Relaxed structures from a DFT study of interstitial N at the coincidence interface of Al3Sc(111) with N-terminated WC-type TaN(0001)

They can include metastable forms and reference structures, such as a clean host or a free molecule. Learned potentials proposed many of the starting structures, and made any amorphous part.

A periodic cell (Al54N49Sc18Ta36), relaxed in r2SCAN with the first 36 atoms held:
157
Lattice="8.6688 5.0049 0 -8.6688 5.0049 0 -2.8896 1.6683 22.9648" pbc="T T T"
Ta -2.89 1.668 19.296
Ta -7.229 4.173 19.303
Ta -4.33 4.173 19.303
Ta -1.45 4.173 19.303
Ta 1.45 4.173 19.303
Ta -8.669 6.667 19.303
Ta -5.779 6.673 19.296
Ta -2.89 6.667 19.303
Ta 0 6.673 19.296
Ta 2.89 6.667 19.303
Ta -4.339 9.178 19.303
Ta -1.44 9.178 19.303
N -5.779 3.336 20.667
N -2.89 3.285 20.737
N 0 3.336 20.667
N -10.158 5.864 20.737
N -7.18 5.864 20.737
N -4.378 5.864 20.737
N -1.401 5.864 20.737
N 1.401 5.864 20.737
N 4.379 5.864 20.737
N -5.779 8.29 20.737
N -2.89 8.341 20.667
N 0 8.29 20.737
Al -4.363 2.518 21.874
Al -1.417 2.518 21.874
Al -5.779 4.972 21.874
Al 0 4.972 21.874
Al -7.252 7.523 21.874
Al -4.307 7.523 21.874
Al -1.473 7.523 21.874
Al 1.473 7.523 21.874
Al -2.89 9.977 21.874
Sc -8.669 5.004 22.115
Sc -2.89 5.004 22.115
Sc 2.89 5.004 22.115
Sc -5.779 6.661 1.307
Sc 0.001 6.66 1.31
Sc 5.781 6.661 1.307
Al 0.002 1.625 1.414
Al -4.308 4.172 1.419
Al -1.472 4.176 1.415
Al 1.474 4.175 1.417
Al 4.31 4.174 1.416
Al -2.889 6.633 1.416
Al 2.893 6.634 1.417
Al -1.419 9.176 1.419
Al 1.421 9.176 1.418
Al -1.454 2.479 3.733
Al 1.46 2.479 3.733
Al -5.772 4.984 3.729
Sc -2.888 4.989 3.75
Al 0.003 5.001 3.737
Al 5.777 4.985 3.73
Al -4.343 7.483 3.741
Al -1.435 7.485 3.744
Al 1.441 7.485 3.742
Al 4.349 7.483 3.741
Sc 2.893 4.989 3.75
Sc 0.003 9.988 3.75
Al -2.888 3.318 6.101
Sc 0.004 3.324 6.091
Al 2.896 3.318 6.098
Al -7.169 5.813 6.061
Al -4.334 5.814 6.1
Al -1.432 5.82 6.101
Al 1.438 5.821 6.101
Al 4.342 5.813 6.102
Al 7.179 5.814 6.064
Sc -2.897 8.307 6.127
Al 0.003 8.309 6.108
Sc 2.906 8.306 6.128
Al 0.01 1.509 8.188
Al -4.337 4.137 8.498
Al -1.434 4.14 8.482
Al 1.442 4.138 8.479
Al 4.347 4.14 8.499
Sc -5.736 6.638 8.459
Al -2.884 6.646 8.483
Sc 0.005 6.626 8.495
Al 2.893 6.647 8.485
Sc 5.75 6.637 8.462
Al -1.475 9.108 8.47
Al 1.483 9.111 8.474
N -0.007 1.912 9.937
Sc -8.669 5.034 10.725
Sc -2.877 4.99 10.753
Sc 2.879 4.989 10.754
Al -4.274 2.476 10.918
Al 0 5.047 10.946
Al -5.769 5.057 10.928
Al 5.77 5.058 10.928
Al -4.393 7.481 10.918
Al -1.391 7.478 10.931
Al 1.393 7.478 10.93
Al -1.442 2.497 10.968
Al 1.437 2.496 10.962
N -5.779 3.338 11.991
N -2.888 8.343 11.99
N -2.887 3.305 12.117
N 0 3.385 12.103
N -7.188 5.854 12.123
N -4.362 5.858 12.106
N -1.417 5.858 12.113
N 1.418 5.858 12.114
N 4.363 5.858 12.106
N -5.782 8.309 12.117
N 0 8.306 12.108
N -1.48 10.858 12.125
Ta -2.892 1.67 13.527
Ta -7.226 4.177 13.5
Ta -4.332 4.175 13.501
Ta -1.449 4.182 13.518
Ta 1.45 4.182 13.518
Ta -8.669 6.674 13.51
Ta -5.777 6.675 13.526
Ta -2.89 6.675 13.497
Ta 0 6.681 13.528
Ta 2.891 6.675 13.497
Ta -4.337 9.18 13.5
Ta -1.443 9.182 13.5
N -5.779 3.339 14.953
N -2.892 3.344 14.966
N 0 3.343 14.963
N -10.111 5.837 14.964
N -7.227 5.838 14.963
N -4.329 5.839 14.962
N -1.451 5.843 14.967
N 1.451 5.843 14.967
N 4.329 5.839 14.962
N -5.776 8.349 14.966
N -2.89 8.344 14.953
N 0 8.35 14.961
Ta -2.89 1.67 16.409
Ta -7.224 4.172 16.403
Ta -4.335 4.172 16.403
Ta -1.446 4.173 16.408
Ta 1.446 4.173 16.408
Ta -8.669 6.675 16.406
Ta -5.779 6.675 16.409
Ta -2.89 6.676 16.403
Ta 0 6.676 16.409
Ta 2.89 6.676 16.403
Ta -4.333 9.177 16.403
Ta -1.445 9.177 16.403
N -5.779 3.337 17.847
N 0 3.337 17.849
N -2.889 8.342 17.847
N -2.891 3.341 17.853
N -10.111 5.838 17.852
N -7.227 5.838 17.853
N -4.332 5.838 17.852
N -1.448 5.839 17.853
N 1.448 5.839 17.853
N 4.332 5.838 17.852
N -5.778 8.345 17.853
N 0 8.346 17.852

A periodic cell (Al54N49Sc18Ta36), relaxed in r2SCAN with the first 36 atoms held:
157
Lattice="8.6688 5.0049 0 -8.6688 5.0049 0 -2.8896 1.6683 22.9648" pbc="T T T"
Ta -2.89 1.668 19.296
Ta -7.229 4.173 19.303
Ta -4.33 4.173 19.303
Ta -1.45 4.173 19.303
Ta 1.45 4.173 19.303
Ta -8.669 6.667 19.303
Ta -5.779 6.673 19.296
Ta -2.89 6.667 19.303
Ta 0 6.673 19.296
Ta 2.89 6.667 19.303
Ta -4.339 9.178 19.303
Ta -1.44 9.178 19.303
N -5.779 3.336 20.667
N -2.89 3.285 20.737
N 0 3.336 20.667
N -10.158 5.864 20.737
N -7.18 5.864 20.737
N -4.378 5.864 20.737
N -1.401 5.864 20.737
N 1.401 5.864 20.737
N 4.379 5.864 20.737
N -5.779 8.29 20.737
N -2.89 8.341 20.667
N 0 8.29 20.737
Al -4.363 2.518 21.874
Al -1.417 2.518 21.874
Al -5.779 4.972 21.874
Al 0 4.972 21.874
Al -7.252 7.523 21.874
Al -4.307 7.523 21.874
Al -1.473 7.523 21.874
Al 1.473 7.523 21.874
Al -2.89 9.977 21.874
Sc -8.669 5.004 22.115
Sc -2.89 5.004 22.115
Sc 2.89 5.004 22.115
Sc -5.778 6.65 1.315
Sc 5.783 6.65 1.315
Sc 0.002 6.653 1.312
Al 0.003 1.619 1.414
Al -4.31 4.159 1.43
Al -1.463 4.163 1.431
Al 1.469 4.163 1.431
Al 4.315 4.16 1.429
Al -2.889 6.617 1.419
Al 2.896 6.617 1.418
Al -1.424 9.164 1.428
Al 1.428 9.166 1.425
Sc 0.004 9.985 3.748
Al -1.447 2.471 3.753
Al 1.456 2.472 3.753
Al -5.78 4.984 3.763
Sc -2.894 4.973 3.764
Al 0.004 4.986 3.752
Sc 2.903 4.973 3.764
Al 5.789 4.983 3.764
Al -4.339 7.469 3.754
Al -1.436 7.471 3.753
Al 1.445 7.471 3.752
Al 4.35 7.468 3.754
Al -2.878 3.284 6.118
Sc 0.006 3.309 6.149
Al 2.89 3.284 6.119
Al -7.244 5.79 6.125
Al -4.346 5.797 6.12
Al -1.442 5.792 6.099
Al 1.454 5.793 6.099
Al 4.36 5.797 6.12
Al 7.257 5.789 6.127
Al 0.007 8.281 6.064
Sc -2.887 8.296 6.164
Sc 2.903 8.294 6.156
Al 0.007 1.702 8.489
Al -4.321 4.112 8.531
Al -1.449 4.099 8.511
Al 1.46 4.1 8.507
Al 4.331 4.115 8.531
Sc 0.007 6.542 8.453
Sc -5.782 6.607 8.501
Sc 5.799 6.605 8.499
Al -2.899 6.659 8.51
Al 2.914 6.658 8.505
Al -1.482 9.113 8.498
Al 1.503 9.126 8.472
N 0.033 8.416 9.496
Sc -8.666 5.039 10.783
Sc -2.859 5.025 10.756
Sc 2.864 5.027 10.755
Al -4.299 2.497 10.913
Al -1.502 2.486 10.925
Al 1.506 2.486 10.926
Al 0 5.014 10.916
Al -5.748 5.074 10.933
Al 5.758 5.067 10.931
Al -4.368 7.503 10.915
Al -1.381 7.484 10.915
Al 1.375 7.481 10.907
N 0.001 3.332 12.011
N -5.787 3.35 12.001
N -2.886 8.354 12.011
N -2.894 3.313 12.104
N -10.146 5.871 12.118
N -7.189 5.872 12.117
N -4.353 5.868 12.111
N -1.406 5.859 12.128
N 1.407 5.859 12.126
N 4.356 5.867 12.108
N -5.774 8.319 12.105
N -0.002 8.291 12.11
Ta -2.894 1.676 13.522
Ta -7.226 4.178 13.496
Ta -4.331 4.181 13.5
Ta -1.448 4.175 13.503
Ta 1.448 4.175 13.503
Ta -8.669 6.675 13.507
Ta -5.775 6.681 13.523
Ta -2.887 6.677 13.499
Ta 0 6.67 13.532
Ta 2.886 6.678 13.497
Ta -4.339 9.187 13.501
Ta -1.444 9.183 13.498
N -5.78 3.342 14.95
N -2.891 3.346 14.961
N 0 3.34 14.955
N -10.111 5.839 14.959
N -7.227 5.839 14.959
N -4.329 5.841 14.96
N -1.451 5.838 14.965
N 1.451 5.839 14.964
N 4.328 5.842 14.96
N -2.89 8.347 14.952
N -5.779 8.351 14.961
N 0 8.351 14.958
Ta -2.89 1.671 16.407
Ta -7.224 4.173 16.401
Ta -4.335 4.173 16.402
Ta -1.445 4.173 16.404
Ta 1.445 4.173 16.404
Ta -8.669 6.676 16.403
Ta -5.779 6.676 16.407
Ta -2.89 6.676 16.403
Ta 0 6.676 16.409
Ta 2.889 6.676 16.402
Ta -4.334 9.178 16.402
Ta -1.445 9.178 16.402
N -5.779 3.338 17.846
N 0 3.337 17.847
N -2.889 8.343 17.846
N -2.89 3.341 17.851
N -10.111 5.838 17.851
N -7.227 5.838 17.851
N -4.332 5.838 17.851
N -1.448 5.838 17.852
N 1.448 5.838 17.852
N 4.331 5.839 17.851
N -5.779 8.346 17.851
N 0 8.346 17.851

A periodic cell (Al54N49Sc18Ta36), relaxed in r2SCAN with the first 36 atoms held:
157
Lattice="8.6688 5.0049 0 -8.6688 5.0049 0 -2.8896 1.6683 22.9648" pbc="T T T"
Ta -2.89 1.668 19.296
Ta -7.229 4.173 19.303
Ta -4.33 4.173 19.303
Ta -1.45 4.173 19.303
Ta 1.45 4.173 19.303
Ta -8.669 6.667 19.303
Ta -5.779 6.673 19.296
Ta -2.89 6.667 19.303
Ta 0 6.673 19.296
Ta 2.89 6.667 19.303
Ta -4.339 9.178 19.303
Ta -1.44 9.178 19.303
N -5.779 3.336 20.667
N -2.89 3.285 20.737
N 0 3.336 20.667
N -10.158 5.864 20.737
N -7.18 5.864 20.737
N -4.378 5.864 20.737
N -1.401 5.864 20.737
N 1.401 5.864 20.737
N 4.379 5.864 20.737
N -5.779 8.29 20.737
N -2.89 8.341 20.667
N 0 8.29 20.737
Al -4.363 2.518 21.874
Al -1.417 2.518 21.874
Al -5.779 4.972 21.874
Al 0 4.972 21.874
Al -7.252 7.523 21.874
Al -4.307 7.523 21.874
Al -1.473 7.523 21.874
Al 1.473 7.523 21.874
Al -2.89 9.977 21.874
Sc -8.669 5.004 22.115
Sc -2.89 5.004 22.115
Sc 2.89 5.004 22.115
Sc -5.779 6.672 1.301
Sc 0.001 6.671 1.309
Sc 5.779 6.672 1.309
Al 0 1.639 1.413
Al -7.249 4.184 1.413
Al -4.31 4.184 1.414
Al -1.464 4.182 1.414
Al 1.468 4.184 1.415
Al 4.311 4.185 1.412
Al -2.888 6.645 1.414
Al 2.891 6.65 1.415
Al -1.426 9.186 1.415
Al -4.324 2.502 3.744
Al -1.448 2.493 3.743
Al 1.45 2.499 3.726
Al -5.779 5.007 3.726
Sc -2.873 4.995 3.732
Al 0.006 5.013 3.746
Sc 2.89 5.02 3.732
Al 5.775 5.012 3.745
Al -4.336 7.504 3.725
Al -1.439 7.497 3.745
Al 1.437 7.507 3.744
Sc -0.015 9.999 3.732
Al 2.89 3.371 6.024
Al -7.255 5.819 6.026
Al -4.302 5.82 6.026
Sc -5.777 3.344 6.144
Al -2.882 3.329 6.104
Sc 0.008 3.332 6.144
Al -1.433 5.834 6.104
Al 1.443 5.848 6.103
Al 4.337 5.848 6.103
Al 7.215 5.834 6.103
Sc -2.896 8.337 6.143
Al -0.006 8.334 6.104
Sc -5.777 6.672 8.25
Sc -2.888 1.667 8.467
Al -0.018 1.671 8.501
Al -4.328 4.151 8.502
Al -1.432 4.163 8.492
Al 1.433 4.183 8.504
Al 4.35 4.184 8.505
Al -2.869 6.676 8.501
Sc 0.002 6.673 8.468
Al 2.891 6.686 8.491
Al -1.454 9.169 8.491
Al 1.441 9.156 8.503
N -5.78 6.672 10.146
Sc -2.856 4.986 10.783
Sc 2.891 5.044 10.782
Sc -0.031 9.991 10.783
Al -4.29 2.5 10.914
Al -1.469 2.466 10.914
Al 1.462 2.494 10.949
Al -5.778 5.023 10.949
Al 0.021 5.044 10.914
Al 5.761 5.045 10.914
Al -4.351 7.498 10.948
Al -1.418 7.471 10.915
Al 1.402 7.505 10.914
N -0.006 3.341 12.036
N -2.882 8.346 12.034
N 2.89 8.334 12.036
N -2.884 3.296 12.114
N -7.222 5.84 12.134
N -4.335 5.84 12.132
N -1.406 5.856 12.113
N 1.412 5.864 12.114
N 4.369 5.864 12.113
N -5.779 8.34 12.132
N -0.004 8.301 12.114
N -1.482 10.861 12.114
Ta -2.889 1.669 13.525
Ta -4.327 4.172 13.508
Ta -1.445 4.171 13.508
Ta 1.449 4.176 13.508
Ta -8.671 6.667 13.508
Ta -5.779 6.673 13.525
Ta -2.886 6.667 13.507
Ta 0.001 6.673 13.525
Ta 2.89 6.673 13.508
Ta -4.338 9.181 13.507
Ta -1.444 9.176 13.508
Ta 1.438 9.177 13.508
N -5.779 3.336 14.96
N -2.888 3.341 14.967
N 0 3.337 14.96
N -7.23 5.835 14.966
N -4.327 5.835 14.965
N -1.448 5.836 14.966
N 1.45 5.838 14.966
N 4.33 5.838 14.966
N -5.779 8.349 14.965
N -2.888 8.342 14.96
N -0.001 8.346 14.967
N -1.441 10.84 14.966
Ta -2.889 1.668 16.41
Ta -7.223 4.17 16.406
Ta -4.335 4.17 16.406
Ta -1.444 4.17 16.406
Ta 1.445 4.17 16.406
Ta -8.669 6.674 16.406
Ta -5.779 6.673 16.408
Ta -2.889 6.673 16.406
Ta 0 6.673 16.41
Ta 2.89 6.673 16.406
Ta -4.334 9.175 16.406
Ta -1.445 9.175 16.406
N -5.779 3.336 17.849
N 0 3.336 17.849
N -2.889 8.341 17.849
N -2.89 3.339 17.853
N -10.111 5.837 17.854
N -7.226 5.838 17.853
N -4.332 5.837 17.853
N -1.447 5.837 17.853
N 1.447 5.837 17.854
N 4.332 5.837 17.853
N -5.779 8.344 17.853
N 0 8.344 17.853

A periodic cell (Al54N49Sc18Ta36), relaxed in r2SCAN with the first 36 atoms held:
157
Lattice="8.6688 5.0049 0 -8.6688 5.0049 0 -2.8896 1.6683 22.9648" pbc="T T T"
Ta -2.89 1.668 19.296
Ta -7.229 4.173 19.303
Ta -4.33 4.173 19.303
Ta -1.45 4.173 19.303
Ta 1.45 4.173 19.303
Ta -8.669 6.667 19.303
Ta -5.779 6.673 19.296
Ta -2.89 6.667 19.303
Ta 0 6.673 19.296
Ta 2.89 6.667 19.303
Ta -4.339 9.178 19.303
Ta -1.44 9.178 19.303
N -5.779 3.336 20.667
N -2.89 3.285 20.737
N 0 3.336 20.667
N -10.158 5.864 20.737
N -7.18 5.864 20.737
N -4.378 5.864 20.737
N -1.401 5.864 20.737
N 1.401 5.864 20.737
N 4.379 5.864 20.737
N -5.779 8.29 20.737
N -2.89 8.341 20.667
N 0 8.29 20.737
Al -4.363 2.518 21.874
Al -1.417 2.518 21.874
Al -5.779 4.972 21.874
Al 0 4.972 21.874
Al -7.252 7.523 21.874
Al -4.307 7.523 21.874
Al -1.473 7.523 21.874
Al 1.473 7.523 21.874
Al -2.89 9.977 21.874
Sc -8.669 5.004 22.115
Sc -2.89 5.004 22.115
Sc 2.89 5.004 22.115
Sc -5.804 6.658 1.315
Sc -0.024 6.66 1.311
Sc 5.756 6.657 1.312
Al -0.026 1.622 1.427
Al -4.343 4.168 1.439
Al -1.499 4.175 1.418
Al 1.438 4.165 1.438
Al 4.286 4.17 1.42
Al -2.914 6.632 1.422
Al 2.866 6.625 1.421
Al -1.448 9.174 1.443
Al 1.391 9.177 1.425
Al -1.486 2.481 3.741
Al -0.038 5.01 3.742
Al 1.406 7.48 3.742
Al 4.321 7.471 3.742
Al 1.413 2.478 3.76
Al -5.816 4.988 3.761
Sc -2.934 4.992 3.768
Sc 2.859 4.972 3.767
Al 5.756 4.992 3.759
Al -4.373 7.483 3.757
Al -1.466 7.492 3.759
Sc -0.021 9.997 3.802
Al -2.932 3.305 6.098
Al 2.82 3.273 6.133
Sc -0.073 3.38 6.111
Al -4.426 5.81 6.132
Al -1.485 5.838 6.103
Al 1.397 5.816 6.099
Al 4.315 5.803 6.103
Al 7.159 5.844 6.122
Al -0.026 8.281 6.12
Sc 2.891 8.256 6.111
Sc -2.935 8.316 6.162
Al -7.359 5.76 6.317
N -7.659 5.588 8.248
Al -4.345 4.138 8.502
Al 4.311 4.133 8.518
Al -1.518 4.221 8.468
Al 1.412 4.177 8.502
Sc -5.839 6.639 8.55
Sc -0.041 6.637 8.486
Al 2.898 6.584 8.468
Al -2.934 6.672 8.52
Sc 5.729 6.656 8.486
Al -1.552 9.113 8.498
Al -0.149 1.945 8.571
Al 1.61 8.908 8.57
Sc -8.573 5.06 10.621
Sc -2.879 5.007 10.777
Sc 2.897 5.013 10.777
Al -4.269 2.469 10.922
Al -1.463 2.465 10.925
Al 0.005 5.078 10.922
Al 5.81 5.07 10.921
Al -4.362 7.492 10.922
Al -1.373 7.501 10.92
Al 1.404 7.51 10.925
Al 1.469 2.508 10.973
Al -5.763 5.023 10.973
N -5.759 3.327 12.032
N 0.002 3.359 12.032
N -2.875 8.35 11.993
N -2.876 3.304 12.11
N -10.115 5.852 12.085
N -7.193 5.857 12.127
N -4.358 5.86 12.107
N -1.409 5.863 12.108
N 1.424 5.867 12.11
N 4.374 5.858 12.108
N -5.773 8.311 12.108
N 0.011 8.334 12.085
Ta -2.879 1.669 13.518
Ta -7.223 4.176 13.5
Ta -4.322 4.173 13.506
Ta -1.44 4.178 13.504
Ta 1.453 4.181 13.506
Ta -8.663 6.671 13.5
Ta -5.774 6.676 13.525
Ta -2.882 6.676 13.497
Ta 0.006 6.681 13.518
Ta 2.899 6.674 13.504
Ta -4.328 9.181 13.497
Ta -1.431 9.184 13.487
N -2.883 8.345 14.947
N -5.774 3.339 14.953
N -2.883 3.343 14.96
N 0.005 3.34 14.953
N -10.104 5.838 14.954
N -7.224 5.839 14.961
N -4.324 5.839 14.959
N -1.444 5.841 14.959
N 1.454 5.841 14.96
N 4.337 5.838 14.959
N -5.774 8.35 14.96
N 0.004 8.35 14.954
Ta -2.886 1.669 16.406
Ta -7.221 4.172 16.402
Ta -4.331 4.172 16.403
Ta -1.441 4.173 16.403
Ta 1.448 4.173 16.403
Ta -8.666 6.675 16.402
Ta -5.776 6.675 16.408
Ta -2.886 6.676 16.401
Ta 0.003 6.676 16.406
Ta 2.894 6.675 16.403
Ta -4.33 9.177 16.401
Ta -1.442 9.177 16.398
N -5.777 3.337 17.846
N 0.002 3.337 17.846
N -2.887 8.343 17.845
N -2.888 3.34 17.851
N -10.109 5.838 17.85
N -7.225 5.838 17.851
N -4.33 5.838 17.851
N -1.446 5.839 17.85
N 1.449 5.838 17.851
N 4.334 5.838 17.85
N -5.777 8.346 17.851
N 0.001 8.346 17.85

A periodic cell (Al54N49Sc18Ta36), relaxed in r2SCAN with the first 36 atoms held:
157
Lattice="8.6688 5.0049 0 -8.6688 5.0049 0 -2.8896 1.6683 22.9648" pbc="T T T"
Ta -2.89 1.668 19.296
Ta -7.229 4.173 19.303
Ta -4.33 4.173 19.303
Ta -1.45 4.173 19.303
Ta 1.45 4.173 19.303
Ta -8.669 6.667 19.303
Ta -5.779 6.673 19.296
Ta -2.89 6.667 19.303
Ta 0 6.673 19.296
Ta 2.89 6.667 19.303
Ta -4.339 9.178 19.303
Ta -1.44 9.178 19.303
N -5.779 3.336 20.667
N -2.89 3.285 20.737
N 0 3.336 20.667
N -10.158 5.864 20.737
N -7.18 5.864 20.737
N -4.378 5.864 20.737
N -1.401 5.864 20.737
N 1.401 5.864 20.737
N 4.379 5.864 20.737
N -5.779 8.29 20.737
N -2.89 8.341 20.667
N 0 8.29 20.737
Al -4.363 2.518 21.874
Al -1.417 2.518 21.874
Al -5.779 4.972 21.874
Al 0 4.972 21.874
Al -7.252 7.523 21.874
Al -4.307 7.523 21.874
Al -1.473 7.523 21.874
Al 1.473 7.523 21.874
Al -2.89 9.977 21.874
Sc -8.669 5.004 22.115
Sc -2.89 5.004 22.115
Sc 2.89 5.004 22.115
Sc -5.803 6.657 1.312
Sc -0.025 6.658 1.315
Sc 5.755 6.66 1.312
Al -0.024 1.619 1.421
Al -4.338 4.169 1.444
Al -1.499 4.172 1.426
Al 1.436 4.168 1.439
Al 4.279 4.174 1.418
Al -2.916 6.627 1.427
Al 2.864 6.632 1.422
Al -1.452 9.169 1.439
Al 1.396 9.175 1.42
Al -1.485 2.475 3.743
Al 1.43 2.465 3.743
Al 5.741 5.009 3.742
Al -4.376 7.485 3.742
Al -5.803 4.991 3.759
Sc -2.911 4.992 3.803
Al -0.037 4.988 3.762
Sc 2.845 4.992 3.769
Al -1.478 7.483 3.761
Al 1.406 7.482 3.757
Al 4.312 7.492 3.759
Sc -0.031 9.976 3.768
Al -2.916 3.276 6.121
Sc 0 3.251 6.112
Al 2.846 3.304 6.099
Al -7.245 5.802 6.104
Al -4.401 5.844 6.123
Al 1.352 5.809 6.133
Al 4.293 5.837 6.104
Al 7.176 5.816 6.1
Al -0.071 8.277 6.134
Sc -2.963 8.383 6.112
Sc 2.844 8.315 6.162
Al -1.584 5.757 6.325
N -1.884 5.586 8.26
Al 0.008 1.578 8.468
Al -4.445 4.106 8.499
Al 1.433 4.138 8.503
Al 4.26 4.221 8.467
Sc 5.737 6.636 8.486
Sc -5.831 6.656 8.487
Al 2.844 6.671 8.52
Al 1.42 9.137 8.518
Al -1.479 9.182 8.503
Al -1.279 3.901 8.57
Sc -0.059 6.64 8.551
Al -3.04 6.952 8.572
Sc -2.791 5.061 10.617
Sc -8.662 5.013 10.777
Sc 2.901 5.007 10.778
Al -4.262 2.498 10.921
Al -1.485 2.506 10.925
Al 1.51 2.469 10.923
Al -5.747 5.07 10.922
Al 5.784 5.078 10.923
Al -4.351 7.47 10.925
Al 1.417 7.492 10.922
Al 0.017 5.023 10.974
Al -1.421 7.514 10.974
N -5.764 3.345 11.992
N 0.021 3.327 12.033
N -2.887 8.365 12.033
N -2.878 3.33 12.085
N -10.134 5.867 12.11
N -7.184 5.858 12.108
N -4.334 5.852 12.085
N -1.413 5.857 12.126
N 1.421 5.86 12.107
N 4.371 5.864 12.108
N -5.765 8.309 12.11
N 0.006 8.311 12.108
Ta -2.883 1.677 13.518
Ta -7.218 4.176 13.498
Ta -4.32 4.179 13.486
Ta -1.443 4.176 13.5
Ta 1.458 4.173 13.506
Ta -8.659 6.674 13.504
Ta -5.768 6.674 13.518
Ta -2.884 6.671 13.5
Ta 0.005 6.676 13.525
Ta 2.898 6.676 13.497
Ta -4.329 9.183 13.504
Ta -1.437 9.186 13.506
N -5.772 3.341 14.947
N -2.885 3.345 14.954
N 0.006 3.339 14.953
N -10.105 5.841 14.96
N -7.221 5.838 14.959
N -4.324 5.838 14.954
N -1.444 5.839 14.96
N 1.455 5.839 14.959
N 4.335 5.841 14.959
N -5.773 8.348 14.96
N -2.884 8.345 14.953
N 0.006 8.35 14.96
Ta -2.886 1.671 16.405
Ta -7.219 4.172 16.401
Ta -4.331 4.172 16.398
Ta -1.441 4.172 16.402
Ta 1.449 4.172 16.403
Ta -8.665 6.675 16.403
Ta -5.775 6.674 16.405
Ta -2.886 6.675 16.402
Ta 0.004 6.675 16.408
Ta 2.893 6.676 16.401
Ta -4.33 9.178 16.403
Ta -1.441 9.178 16.403
N -5.777 3.338 17.845
N -2.888 3.341 17.85
N 0.002 3.337 17.846
N -4.33 5.838 17.85
N -2.888 8.342 17.846
N -10.109 5.839 17.851
N -7.224 5.838 17.85
N -1.446 5.838 17.851
N 1.45 5.838 17.851
N 4.334 5.839 17.85
N -5.777 8.345 17.851
N 0.003 8.346 17.851

A periodic cell (Al54N49Sc18Ta36), relaxed in r2SCAN with the first 36 atoms held:
157
Lattice="8.6688 5.0049 0 -8.6688 5.0049 0 -2.8896 1.6683 22.9648" pbc="T T T"
Ta -2.89 1.668 19.296
Ta -7.229 4.173 19.303
Ta -4.33 4.173 19.303
Ta -1.45 4.173 19.303
Ta 1.45 4.173 19.303
Ta -8.669 6.667 19.303
Ta -5.779 6.673 19.296
Ta -2.89 6.667 19.303
Ta 0 6.673 19.296
Ta 2.89 6.667 19.303
Ta -4.339 9.178 19.303
Ta -1.44 9.178 19.303
N -5.779 3.336 20.667
N -2.89 3.285 20.737
N 0 3.336 20.667
N -10.158 5.864 20.737
N -7.18 5.864 20.737
N -4.378 5.864 20.737
N -1.401 5.864 20.737
N 1.401 5.864 20.737
N 4.379 5.864 20.737
N -5.779 8.29 20.737
N -2.89 8.341 20.667
N 0 8.29 20.737
Al -4.363 2.518 21.874
Al -1.417 2.518 21.874
Al -5.779 4.972 21.874
Al 0 4.972 21.874
Al -7.252 7.523 21.874
Al -4.307 7.523 21.874
Al -1.473 7.523 21.874
Al 1.473 7.523 21.874
Al -2.89 9.977 21.874
Sc -8.669 5.004 22.115
Sc -2.89 5.004 22.115
Sc 2.89 5.004 22.115
Sc -5.78 6.676 1.306
Sc -0.003 6.67 1.306
Sc 5.785 6.667 1.307
Al 0.005 1.629 1.415
Al -4.305 4.185 1.405
Al -1.472 4.188 1.41
Al 1.467 4.181 1.427
Al 4.306 4.191 1.415
Al -2.887 6.639 1.411
Al 2.89 6.644 1.422
Al -1.424 9.187 1.429
Al 1.42 9.187 1.421
Al -4.314 2.491 3.728
Al -1.438 2.503 3.727
Al -5.777 5.023 3.729
Sc -2.862 5.017 3.707
Al -4.329 7.507 3.727
Al 1.421 7.49 3.735
Al 1.452 2.495 3.756
Sc -8.672 5.008 3.765
Al 0.011 5.013 3.751
Sc 2.893 4.997 3.765
Al 5.78 5.012 3.758
Al -1.43 7.508 3.75
Al -2.814 3.203 6.037
Al -4.409 5.963 6.044
Al 2.872 3.353 6.139
Al 1.421 5.84 6.106
Al 4.351 5.826 6.128
Al 7.233 5.81 6.141
Al -7.224 5.854 6.132
Al -1.42 5.852 6.116
Al -0.01 8.317 6.108
Sc 2.881 8.332 6.137
Sc -0.006 3.339 6.167
Sc -2.889 8.332 6.167
N -4.079 4.31 6.75
Al 0.003 1.683 8.526
Al -7.206 4.176 8.522
Al -1.427 4.16 8.541
Al 1.427 4.177 8.518
Al 4.35 4.163 8.527
Sc 5.814 6.612 8.541
Sc -5.815 6.732 8.543
Al -2.892 6.692 8.541
Sc -0.004 6.669 8.496
Al 2.904 6.683 8.523
Al -1.447 9.154 8.518
Al -4.357 4.159 8.577
Sc -8.667 5.005 10.779
Sc -2.895 5.002 10.756
Sc 2.891 5.006 10.78
Al -4.288 2.478 10.931
Al -1.49 2.484 10.936
Al 1.5 2.473 10.943
Al -5.776 5.058 10.932
Al -0.012 5.053 10.928
Al 5.782 5.067 10.943
Al -4.373 7.476 10.937
Al -1.409 7.473 10.928
Al 1.403 7.483 10.926
N 0.007 3.336 12.014
N -2.887 8.348 12.014
N 2.889 8.341 12.021
N -2.889 3.303 12.12
N -10.139 5.857 12.123
N -7.196 5.854 12.123
N -4.363 5.856 12.121
N -1.416 5.856 12.116
N 1.415 5.855 12.112
N 4.362 5.856 12.123
N -5.777 8.31 12.123
N -0.001 8.307 12.112
Ta -2.889 1.669 13.53
Ta -7.226 4.172 13.506
Ta -4.331 4.173 13.505
Ta -1.447 4.173 13.503
Ta 1.448 4.173 13.506
Ta -8.668 6.67 13.508
Ta -5.778 6.673 13.531
Ta -2.889 6.67 13.504
Ta 0.001 6.673 13.525
Ta 2.889 6.671 13.506
Ta -4.336 9.178 13.508
Ta -1.441 9.178 13.506
N -5.779 3.336 14.956
N -2.889 3.342 14.964
N 0 3.337 14.955
N -10.108 5.836 14.965
N -7.228 5.836 14.966
N -4.329 5.836 14.964
N -1.449 5.837 14.962
N 1.45 5.836 14.964
N 4.33 5.836 14.966
N -5.779 8.347 14.965
N -2.889 8.341 14.955
N 0.001 8.347 14.964
Ta -2.889 1.668 16.41
Ta -7.223 4.17 16.405
Ta -4.334 4.17 16.405
Ta -1.444 4.17 16.405
Ta 1.445 4.17 16.405
Ta -8.669 6.673 16.406
Ta -5.779 6.673 16.411
Ta -2.889 6.673 16.405
Ta 0 6.673 16.409
Ta 2.89 6.673 16.405
Ta -4.334 9.175 16.406
Ta -1.445 9.175 16.405
N -5.779 3.336 17.848
N 0 3.336 17.848
N -2.889 8.341 17.848
N -2.889 3.34 17.852
N -10.111 5.837 17.852
N -7.227 5.837 17.853
N -4.331 5.837 17.852
N -1.447 5.837 17.852
N 1.448 5.837 17.852
N 4.332 5.837 17.852
N -5.779 8.345 17.852
N 0 8.344 17.852
